Relaxed structures from a DFT study of these cases:
- bis(ethylcyclopentadienyl)ruthenium adsorbed on a full inhibitor layer of butylamine (bound by BuNH2 → C4H10N* + ½ H2; 5.6 per nm²) on bare TiN(100)
- the reaction Ru(EtCp)2 → C14H17Ru* + H* (by C-H scission, on the surface's metal atoms; Ru(EtCp)2 = bis(ethylcyclopentadienyl)ruthenium) at a full inhibitor layer of butylamine (bound by BuNH2 → C4H10N* + ½ H2; 5.6 per nm²) on bare TiN(100)
- the reaction [C4H9N]H* + Ru(EtCp)2 → [C4H9N]Ru(EtCp)* + EtCpH (Ru(EtCp)2 = bis(ethylcyclopentadienyl)ruthenium) at a full inhibitor layer of butylamine (bound by BuNH2 → C4H10N* + ½ H2; 5.6 per nm²) on bare TiN(100)
- bis(ethylcyclopentadienyl)ruthenium adsorbed on a full inhibitor layer of butylamine (bound by BuNH2 → C4H10N* + ½ H2; 5.6 per nm²), less one molecule per cell, on bare TiN(100)
- the reaction [C4H9N]H* + Ru(EtCp)2 → [C4H9N]Ru(EtCp)* + EtCpH (Ru(EtCp)2 = bis(ethylcyclopentadienyl)ruthenium) at a full inhibitor layer of butylamine (bound by BuNH2 → C4H10N* + ½ H2; 5.6 per nm²), less one molecule per cell, on bare TiN(100)

They can include metastable forms and reference structures, such as a clean host or a free molecule. Learned potentials proposed many of the starting structures, and made any amorphous part.

A slab (C54H118N90RuTi80), relaxed in r2SCAN+rVV10 with the first 80 atoms held:
343
Lattice="13.3585 0 0 0 13.3585 0 0 0 32.5" pbc="T T F"
N 0 0 6
N 6.679 0 6
Ti 4.676 0.668 6
Ti 11.355 0.668 6
N 2.672 1.336 6
N 9.351 1.336 6
Ti 0.668 2.004 6
Ti 7.347 2.004 6
N 5.343 2.672 6
N 12.023 2.672 6
Ti 3.34 3.34 6
Ti 10.019 3.34 6
N 1.336 4.008 6
N 8.015 4.008 6
Ti 6.011 4.676 6
Ti 12.691 4.676 6
N 4.008 5.343 6
N 10.687 5.343 6
Ti 2.004 6.011 6
Ti 8.683 6.011 6
N 0 6.679 6
N 6.679 6.679 6
Ti 4.676 7.347 6
Ti 11.355 7.347 6
N 2.672 8.015 6
N 9.351 8.015 6
Ti 0.668 8.683 6
Ti 7.347 8.683 6
N 5.343 9.351 6
N 12.023 9.351 6
Ti 3.34 10.019 6
Ti 10.019 10.019 6
N 1.336 10.687 6
N 8.015 10.687 6
Ti 6.011 11.355 6
Ti 12.691 11.355 6
N 4.008 12.023 6
N 10.687 12.023 6
Ti 2.004 12.691 6
Ti 8.683 12.691 6
Ti 0 0 8.112
Ti 6.679 0 8.112
N 4.676 0.668 8.112
N 11.355 0.668 8.112
Ti 2.672 1.336 8.112
Ti 9.351 1.336 8.112
N 0.668 2.004 8.112
N 7.347 2.004 8.112
Ti 5.343 2.672 8.112
Ti 12.023 2.672 8.112
N 3.34 3.34 8.112
N 10.019 3.34 8.112
Ti 1.336 4.008 8.112
Ti 8.015 4.008 8.112
N 6.011 4.676 8.112
N 12.691 4.676 8.112
Ti 4.008 5.343 8.112
Ti 10.687 5.343 8.112
N 2.004 6.011 8.112
N 8.683 6.011 8.112
Ti 0 6.679 8.112
Ti 6.679 6.679 8.112
N 4.676 7.347 8.112
N 11.355 7.347 8.112
Ti 2.672 8.015 8.112
Ti 9.351 8.015 8.112
N 0.668 8.683 8.112
N 7.347 8.683 8.112
Ti 5.343 9.351 8.112
Ti 12.023 9.351 8.112
N 3.34 10.019 8.112
N 10.019 10.019 8.112
Ti 1.336 10.687 8.112
Ti 8.015 10.687 8.112
N 6.011 11.355 8.112
N 12.691 11.355 8.112
Ti 4.008 12.023 8.112
Ti 10.687 12.023 8.112
N 2.004 12.691 8.112
N 8.683 12.691 8.112
N -0.001 0 10.235
Ti 4.674 0.668 10.23
Ti 11.354 0.668 10.232
N 9.35 1.336 10.235
Ti 0.666 2.004 10.232
Ti 7.347 2.005 10.231
N 5.342 2.672 10.235
Ti 3.338 3.341 10.232
Ti 10.018 3.34 10.232
N 1.335 4.008 10.236
Ti 6.01 4.676 10.231
Ti 12.69 4.675 10.232
N 10.686 5.344 10.235
Ti 2.003 6.012 10.233
Ti 8.682 6.012 10.232
N 6.678 6.68 10.236
Ti 4.674 7.347 10.234
Ti 11.353 7.347 10.231
N 2.671 8.015 10.237
Ti 0.667 8.683 10.232
Ti 7.347 8.683 10.231
N 12.022 9.351 10.236
Ti 3.338 10.018 10.232
Ti 10.018 10.02 10.232
N 8.014 10.687 10.235
Ti 6.01 11.355 10.231
Ti 12.69 11.354 10.232
N 4.007 12.023 10.236
Ti 2.002 12.69 10.232
Ti 8.682 12.691 10.232
N 6.679 0 10.252
N 2.671 1.336 10.252
N 12.022 2.672 10.252
N 8.015 4.008 10.251
N 4.007 5.344 10.254
N -0.001 6.679 10.252
N 9.351 8.015 10.252
N 5.343 9.351 10.253
N 1.335 10.686 10.252
N 10.686 12.023 10.252
Ti 9.349 1.335 12.219
Ti 5.342 2.671 12.219
Ti 1.333 4.006 12.22
Ti 10.684 5.342 12.219
Ti 6.677 6.678 12.219
Ti 2.67 8.013 12.221
Ti 12.02 9.35 12.219
Ti 8.013 10.686 12.219
Ti 4.005 12.021 12.219
Ti 13.355 13.356 12.219
N 4.677 0.667 12.316
N 11.351 0.667 12.339
N 0.667 2.003 12.317
N 7.346 2.006 12.334
N 3.336 3.338 12.34
N 10.019 3.34 12.317
N 6.014 4.675 12.313
N 12.687 4.674 12.337
N 2.005 6.011 12.317
N 8.68 6.011 12.337
N 4.673 7.347 12.347
N 11.355 7.347 12.316
N 0.664 8.681 12.339
N 7.351 8.682 12.313
N 3.341 10.019 12.317
N 10.016 10.019 12.338
N 6.009 11.356 12.336
N 12.692 11.354 12.316
N 1.999 12.687 12.337
N 8.684 12.691 12.317
Ti 6.68 0.008 12.579
Ti 2.672 1.34 12.579
Ti 12.023 2.678 12.586
Ti 8.016 4.015 12.585
Ti 4.008 5.344 12.586
Ti 0 6.684 12.582
Ti 9.352 8.022 12.584
Ti 5.345 9.359 12.583
Ti 1.337 10.691 12.587
Ti 10.687 12.028 12.585
N 6.731 0.023 14.502
N 2.711 1.301 14.503
N 12.066 2.667 14.512
N 8.058 4.012 14.511
N 4.067 5.3 14.511
N 0.036 6.656 14.507
N 9.397 8.009 14.51
N 5.424 9.377 14.507
N 1.383 10.66 14.513
N 10.737 12.009 14.51
H 8.38 1.21 14.941
H 5.719 6.488 14.93
H 7.046 10.621 14.89
H 1.996 0.738 14.956
H 11.352 2.109 14.974
H 4.375 2.454 14.975
H 7.34 3.461 14.975
H 0.358 3.845 14.967
H 3.382 4.71 14.977
H 9.704 5.197 14.964
H 12.683 6.088 14.961
H 8.681 7.456 14.974
H 1.687 7.826 14.974
H 4.743 8.805 15
H 11.064 9.168 14.956
H 0.674 10.091 14.969
H 10.031 11.442 14.973
H 3.039 11.827 14.976
H 6.004 12.853 14.977
H 12.387 13.191 14.957
C 7.725 0.479 15.443
C 6.42 9.885 15.42
C 3.699 1.732 15.461
C 13.055 3.116 15.462
C 9.043 4.47 15.461
C 5.047 5.788 15.451
C 1.024 7.093 15.462
C 10.394 8.45 15.456
C 2.373 11.099 15.466
C 11.728 12.462 15.456
H 7.108 9.089 15.743
H 4.343 0.895 15.779
H 0.353 2.289 15.777
H 9.7 3.646 15.785
H 5.693 4.974 15.817
H 1.679 6.262 15.769
H 11.041 7.616 15.773
H 3.027 10.267 15.779
H 12.386 11.637 15.772
H 8.388 13.015 15.755
H 3.827 7.346 16.288
H 10.556 0.644 16.398
H 6.553 2.017 16.392
H 2.543 3.282 16.41
H 11.887 4.657 16.411
H 7.873 6.018 16.395
H 13.212 8.625 16.418
H 9.243 10.006 16.398
H 5.266 11.448 16.358
H 1.2 12.632 16.416
C 4.427 6.501 16.648
C 7.119 1.125 16.686
C 3.085 2.373 16.7
C 12.445 3.76 16.704
C 8.427 5.122 16.696
C 0.413 7.727 16.708
C 9.795 9.107 16.695
C 5.814 10.546 16.656
C 1.764 11.74 16.71
C 11.119 13.11 16.696
H 6.38 0.431 17.108
H 2.323 1.689 17.098
H 11.699 3.068 17.119
H 7.677 4.435 17.112
H 3.716 5.817 17.131
H 13.027 7.032 17.12
H 9.044 8.425 17.118
H 5.058 9.868 17.066
H 1.024 11.044 17.13
H 10.378 12.418 17.118
H 6.182 7.624 17.185
H 12.885 0.793 17.346
H 8.888 2.161 17.333
H 7.59 11.554 17.337
H 4.853 3.374 17.408
H 0.855 4.787 17.37
H 10.195 6.148 17.368
H 2.173 8.763 17.368
H 11.566 10.136 17.351
H 3.525 12.785 17.364
C 5.443 6.978 17.676
C 6.829 10.875 17.742
C 12.14 0.106 17.768
C 8.143 1.476 17.756
C 4.091 2.686 17.797
C 0.106 4.099 17.782
C 9.44 5.467 17.779
C 1.435 8.065 17.783
C 10.819 9.449 17.768
C 2.785 12.092 17.783
H 8.692 0.57 18.033
H 1.991 7.158 18.042
H 11.365 8.54 18.041
H 7.361 9.958 18.019
H 12.691 12.56 18.048
H 4.625 1.767 18.063
H 0.652 3.19 18.055
H 9.979 4.558 18.067
H 6.001 6.115 18.054
H 3.34 11.189 18.058
H 4.249 8.598 18.499
H 1.615 0.259 18.796
H 10.976 1.641 18.775
H 6.988 3.016 18.778
H 2.972 4.236 18.824
H 12.305 5.63 18.804
H 8.283 7.019 18.772
C 4.804 7.722 18.841
H 0.282 9.582 18.833
H 9.659 10.978 18.79
H 5.666 12.409 18.756
C 11.522 0.725 19.014
C 7.532 2.095 19.006
C 3.457 3.28 19.045
C 12.845 4.707 19.034
C 8.808 6.091 19.017
C 0.827 8.658 19.046
C 10.202 10.057 19.02
C 6.207 11.488 18.99
C 2.165 12.703 19.032
H 4.096 7.079 19.367
H 10.813 0.036 19.482
H 6.824 1.411 19.482
H 2.692 2.612 19.452
H 12.132 4.017 19.492
H 8.077 5.412 19.465
H 0.121 7.96 19.507
H 9.493 9.363 19.478
H 5.493 10.8 19.45
H 1.461 12.009 19.499
H 5.552 8.064 19.562
H 8.303 2.338 19.742
H 6.968 11.73 19.736
H 12.284 0.974 19.756
H 4.199 3.454 19.826
H 0.248 4.944 19.781
H 9.557 6.324 19.777
H 1.598 8.889 19.786
H 10.964 10.296 19.766
H 2.928 12.955 19.773
H 5.741 5.976 20.555
H 2.563 5.644 20.774
H 7.655 9.254 21.061
H 7.443 7.504 21.244
C 5.497 5.238 21.303
H 7.386 4.043 21.469
H 3.342 6.999 21.563
C 3.023 5.965 21.719
C 6.366 4.21 21.781
C 7.661 8.431 21.778
C 4.234 5.121 21.974
H 8.673 8.352 22.18
H 5.655 8.864 22.438
H 1.154 6.589 22.617
C 5.649 3.447 22.751
C 1.979 5.907 22.826
C 4.338 4.004 22.867
H 1.56 4.903 22.924
C 6.637 8.67 22.88
H 6.03 2.601 23.303
Ru 5.805 5.52 23.43
H 6.907 9.58 23.431
H 3.561 3.649 23.526
H 2.42 6.181 23.787
H 8.508 6.536 23.845
C 6.503 7.544 23.858
C 7.51 6.601 24.251
C 5.338 7.264 24.642
H 4.404 7.804 24.582
C 6.966 5.751 25.263
C 5.619 6.161 25.505
H 7.479 4.938 25.752
H 4.937 5.715 26.212

A slab (C54H118N90RuTi80), relaxed in r2SCAN+rVV10 with the first 80 atoms held:
343
Lattice="13.3585 0 0 0 13.3585 0 0 0 32.5" pbc="T T F"
N 0 0 6
N 6.679 0 6
Ti 4.676 0.668 6
Ti 11.355 0.668 6
N 2.672 1.336 6
N 9.351 1.336 6
Ti 0.668 2.004 6
Ti 7.347 2.004 6
N 5.343 2.672 6
N 12.023 2.672 6
Ti 3.34 3.34 6
Ti 10.019 3.34 6
N 1.336 4.008 6
N 8.015 4.008 6
Ti 6.011 4.676 6
Ti 12.691 4.676 6
N 4.008 5.343 6
N 10.687 5.343 6
Ti 2.004 6.011 6
Ti 8.683 6.011 6
N 0 6.679 6
N 6.679 6.679 6
Ti 4.676 7.347 6
Ti 11.355 7.347 6
N 2.672 8.015 6
N 9.351 8.015 6
Ti 0.668 8.683 6
Ti 7.347 8.683 6
N 5.343 9.351 6
N 12.023 9.351 6
Ti 3.34 10.019 6
Ti 10.019 10.019 6
N 1.336 10.687 6
N 8.015 10.687 6
Ti 6.011 11.355 6
Ti 12.691 11.355 6
N 4.008 12.023 6
N 10.687 12.023 6
Ti 2.004 12.691 6
Ti 8.683 12.691 6
Ti 0 0 8.112
Ti 6.679 0 8.112
N 4.676 0.668 8.112
N 11.355 0.668 8.112
Ti 2.672 1.336 8.112
Ti 9.351 1.336 8.112
N 0.668 2.004 8.112
N 7.347 2.004 8.112
Ti 5.343 2.672 8.112
Ti 12.023 2.672 8.112
N 3.34 3.34 8.112
N 10.019 3.34 8.112
Ti 1.336 4.008 8.112
Ti 8.015 4.008 8.112
N 6.011 4.676 8.112
N 12.691 4.676 8.112
Ti 4.008 5.343 8.112
Ti 10.687 5.343 8.112
N 2.004 6.011 8.112
N 8.683 6.011 8.112
Ti 0 6.679 8.112
Ti 6.679 6.679 8.112
N 4.676 7.347 8.112
N 11.355 7.347 8.112
Ti 2.672 8.015 8.112
Ti 9.351 8.015 8.112
N 0.668 8.683 8.112
N 7.347 8.683 8.112
Ti 5.343 9.351 8.112
Ti 12.023 9.351 8.112
N 3.34 10.019 8.112
N 10.019 10.019 8.112
Ti 1.336 10.687 8.112
Ti 8.015 10.687 8.112
N 6.011 11.355 8.112
N 12.691 11.355 8.112
Ti 4.008 12.023 8.112
Ti 10.687 12.023 8.112
N 2.004 12.691 8.112
N 8.683 12.691 8.112
N -0.001 0 10.236
Ti 4.674 0.668 10.231
Ti 11.353 0.668 10.232
N 9.35 1.337 10.237
Ti 0.666 2.004 10.232
Ti 7.346 2.005 10.232
N 5.342 2.672 10.237
Ti 3.338 3.34 10.232
Ti 10.017 3.34 10.232
N 1.335 4.008 10.237
Ti 6.01 4.676 10.231
Ti 12.689 4.676 10.231
N 10.685 5.344 10.236
Ti 2.002 6.012 10.232
Ti 8.681 6.012 10.232
N 6.678 6.68 10.237
Ti 4.674 7.348 10.233
Ti 11.353 7.348 10.231
N 2.671 8.016 10.238
Ti 0.667 8.684 10.232
Ti 7.346 8.683 10.232
N 12.022 9.352 10.237
Ti 3.338 10.019 10.232
Ti 10.018 10.021 10.232
N 8.014 10.688 10.236
Ti 6.01 11.355 10.232
Ti 12.689 11.355 10.232
N 4.006 12.023 10.237
Ti 2.002 12.69 10.232
Ti 8.681 12.691 10.232
N 6.678 0 10.252
N 2.67 1.336 10.252
N 12.021 2.672 10.252
N 8.014 4.008 10.251
N 4.007 5.344 10.253
N -0.001 6.68 10.252
N 9.35 8.016 10.252
N 5.342 9.351 10.253
N 1.335 10.687 10.252
N 10.686 12.023 10.252
Ti 9.348 1.335 12.22
Ti 5.341 2.67 12.219
Ti 1.333 4.006 12.22
Ti 10.683 5.342 12.219
Ti 6.676 6.678 12.219
Ti 2.669 8.013 12.221
Ti 12.02 9.35 12.219
Ti 8.013 10.686 12.22
Ti 4.005 12.021 12.22
Ti 13.355 13.357 12.219
N 4.677 0.668 12.314
N 11.351 0.667 12.339
N 0.667 2.004 12.315
N 7.344 2.005 12.338
N 3.335 3.338 12.34
N 10.019 3.34 12.315
N 6.014 4.675 12.311
N 12.686 4.675 12.336
N 2.005 6.011 12.314
N 8.679 6.011 12.338
N 4.672 7.347 12.345
N 11.354 7.347 12.314
N 0.664 8.682 12.339
N 7.349 8.683 12.313
N 3.341 10.019 12.315
N 10.016 10.02 12.339
N 6.008 11.356 12.339
N 12.692 11.354 12.314
N 1.999 12.688 12.337
N 8.684 12.691 12.314
Ti 6.68 0.008 12.584
Ti 2.671 1.34 12.578
Ti 12.023 2.679 12.585
Ti 8.014 4.015 12.584
Ti 4.008 5.346 12.584
Ti -0.001 6.684 12.58
Ti 9.35 8.022 12.582
Ti 5.344 9.358 12.584
Ti 1.336 10.693 12.586
Ti 10.687 12.029 12.585
N 6.737 0.004 14.509
N 2.716 1.301 14.502
N 12.069 2.669 14.511
N 8.062 4.006 14.509
N 4.068 5.305 14.508
N 0.041 6.654 14.505
N 9.399 8.009 14.508
N 5.414 9.357 14.51
N 1.386 10.665 14.512
N 10.741 12.014 14.509
H 8.374 1.208 14.945
H 5.705 6.513 14.935
H 11.06 9.182 14.938
H 7.045 10.581 14.918
H 12.375 13.224 14.943
H 2.015 0.725 14.961
H 11.36 2.107 14.976
H 4.372 2.473 14.952
H 7.359 3.438 14.976
H 0.36 3.852 14.958
H 3.39 4.708 14.974
H 9.699 5.208 14.951
H 12.7 6.075 14.962
H 8.691 7.451 14.978
H 1.687 7.837 14.958
H 4.73 8.779 14.99
H 0.686 10.088 14.972
H 10.051 11.433 14.977
H 3.035 11.846 14.964
H 6.035 12.798 14.98
C 7.726 0.473 15.449
C 3.707 1.748 15.449
C 5.047 5.794 15.449
C 10.398 8.461 15.445
C 6.408 9.846 15.436
C 11.731 12.485 15.448
C 13.061 3.121 15.456
C 9.048 4.474 15.454
C 1.029 7.105 15.453
C 2.377 11.115 15.46
H 4.361 0.92 15.767
H 0.363 2.296 15.77
H 9.714 3.657 15.774
H 5.708 4.984 15.799
H 1.689 6.279 15.767
H 11.052 7.633 15.763
H 7.086 9.039 15.757
H 3.036 10.289 15.774
H 12.404 11.671 15.761
H 8.396 13.015 15.766
H 3.827 7.337 16.318
H 10.551 0.659 16.396
H 6.535 2.002 16.388
H 2.537 3.292 16.39
H 11.887 4.658 16.406
H 7.867 6.014 16.392
H 13.209 8.639 16.396
H 9.234 10.011 16.385
H 5.236 11.393 16.376
H 1.2 12.65 16.407
C 7.112 1.12 16.689
C 3.098 2.398 16.687
C 12.453 3.766 16.7
C 8.432 5.122 16.691
C 4.417 6.478 16.659
C 0.415 7.747 16.694
C 9.802 9.122 16.685
C 5.799 10.5 16.674
C 1.766 11.758 16.702
C 11.12 13.128 16.69
H 6.382 0.419 17.116
H 2.353 1.707 17.107
H 11.714 3.071 17.122
H 7.691 4.428 17.112
H 3.697 5.783 17.113
H 13.032 7.051 17.111
H 9.067 8.433 17.124
H 5.055 9.81 17.093
H 1.027 11.062 17.123
H 10.383 12.43 17.112
H 12.882 0.816 17.342
H 8.866 2.187 17.33
H 4.865 3.432 17.343
H 0.86 4.809 17.35
H 6.166 7.581 17.259
H 2.172 8.794 17.347
H 11.569 10.181 17.304
H 7.562 11.541 17.337
H 10.195 6.165 17.35
H 3.526 12.807 17.355
C 5.421 6.917 17.716
C 10.838 9.488 17.739
C 12.14 0.125 17.762
C 8.131 1.492 17.757
C 4.118 2.744 17.76
C 0.118 4.118 17.77
C 9.448 5.478 17.767
C 1.434 8.099 17.766
C 6.816 10.85 17.752
C 2.786 12.114 17.775
H 8.693 0.596 18.04
H 4.666 1.837 18.038
H 0.672 3.214 18.044
H 1.991 7.195 18.036
H 11.399 8.588 18.012
H 7.367 9.944 18.029
H 12.693 12.58 18.041
H 9.995 4.574 18.055
H 5.975 6.041 18.071
H 3.343 11.212 18.051
H 4.214 8.507 18.579
H 1.616 0.282 18.787
H 10.97 1.654 18.774
H 6.952 3.02 18.771
H 2.984 4.295 18.773
H 12.307 5.643 18.789
H 8.28 7.022 18.758
H 0.275 9.623 18.798
H 9.66 11.001 18.766
H 5.633 12.371 18.762
C 4.766 7.62 18.898
C 11.519 0.738 19.011
C 7.51 2.109 19.005
C 3.501 3.359 19.007
C 12.86 4.728 19.022
C 8.814 6.1 19.004
C 0.821 8.703 19.023
C 10.233 10.098 18.996
C 6.19 11.461 19
C 2.165 12.725 19.024
H 4.052 6.958 19.396
H 10.812 0.045 19.476
H 6.812 1.415 19.482
H 2.765 2.684 19.454
H 12.159 4.033 19.491
H 8.09 5.416 19.456
H 0.116 8.008 19.487
H 9.553 9.393 19.479
H 5.491 10.762 19.468
H 1.459 12.031 19.489
H 5.505 7.936 19.638
H 8.274 2.368 19.742
H 11.005 10.367 19.721
H 6.95 11.72 19.741
H 12.28 0.987 19.753
H 4.259 3.573 19.762
H 0.267 4.98 19.761
H 9.563 6.343 19.763
H 1.589 8.944 19.762
H 2.927 12.976 19.766
H 5.686 5.798 20.609
H 7.471 9.289 20.62
H 2.591 4.879 21.144
H 7.445 7.584 21.108
C 5.61 5.155 21.473
H 3.187 6.486 21.507
C 7.529 8.61 21.473
H 7.692 4.354 21.696
C 3.06 5.485 21.93
H 8.52 8.725 21.917
C 6.67 4.387 22.044
H 5.454 8.913 21.98
C 4.413 4.919 22.229
C 6.428 8.912 22.48
H 1.182 6.02 22.867
H 6.566 9.928 22.875
C 2.129 5.548 23.135
C 6.138 3.666 23.155
C 4.752 3.989 23.267
H 1.904 4.55 23.515
Ru 5.925 5.813 23.521
C 6.371 7.952 23.626
H 6.686 2.993 23.797
H 8.477 7.209 23.84
H 2.586 6.12 23.945
H 4.075 3.602 24.013
C 7.459 7.213 24.197
H 4.227 8.084 24.245
C 5.209 7.666 24.413
C 6.968 6.479 25.32
C 5.574 6.759 25.455
H 7.55 5.83 25.957
H 4.916 6.361 26.212
